Relaxed surfaces of CaCoBH (P4/nmm)

Miller indices refer to the conventional cell with roughly a = 3.6 Å, c = 7.7 Å. A slab's termination, or an adsorbate's site, needn't be the most stable one. Unless it was free, the lattice is the bulk crystal's, which may come from another functional.

A (001) slab (8 B, 8 Ca, 8 Co and 8 H atoms), relaxed in r2SCAN:
32
Lattice="3.6175 0 0 0 7.2351 0 0 0 30.2552" pbc="T T F"
H 2.84 0.9 8.086
H 2.84 4.518 8.086
Ca 1.023 2.709 8.877
Ca 1.023 6.326 8.877
B 2.832 0.9 10.483
B 2.832 4.518 10.483
Co 1.023 0.9 11.214
Co 2.832 2.709 11.214
Co 1.023 4.518 11.214
Co 2.832 6.326 11.214
B 1.023 2.709 11.982
B 1.023 6.326 11.982
Ca 2.829 0.9 13.725
Ca 2.829 4.518 13.725
H 1.02 0.9 15.062
H 2.828 2.709 15.062
H 1.02 4.518 15.062
H 2.828 6.326 15.062
Ca 1.017 2.709 16.4
Ca 1.017 6.326 16.4
B 2.822 0.9 18.143
B 2.822 4.518 18.143
Co 1.013 0.9 18.911
Co 2.822 2.709 18.911
Co 1.013 4.518 18.911
Co 2.822 6.326 18.911
B 1.013 2.709 19.642
B 1.013 6.326 19.642
Ca 2.821 0.9 21.248
Ca 2.821 4.518 21.248
H 1.009 2.709 22.039
H 1.009 6.326 22.039

A (001) slab (4 B, 4 Ca, 4 Co and 4 H atoms), relaxed in r2SCAN with the first 7 atoms held:
16
Lattice="3.6175 0 0 0 3.6175 0 0 0 28.5259" pbc="T T F"
B 2.713 2.713 11.937
Co 2.713 0.904 12.667
Co 0.904 2.713 12.667
B 0.904 0.904 13.398
Ca 2.713 2.713 15.128
H 2.713 0.904 16.476
H 0.904 2.713 16.476
Ca 2.713 2.713 7.554
H 2.713 0.904 8.82
H 0.904 2.713 8.82
Ca 0.904 0.904 10.259
Ca 0.904 0.904 17.825
B 2.713 2.713 19.585
Co 2.713 0.904 20.25
Co 0.904 2.713 20.25
B 0.904 0.904 20.876
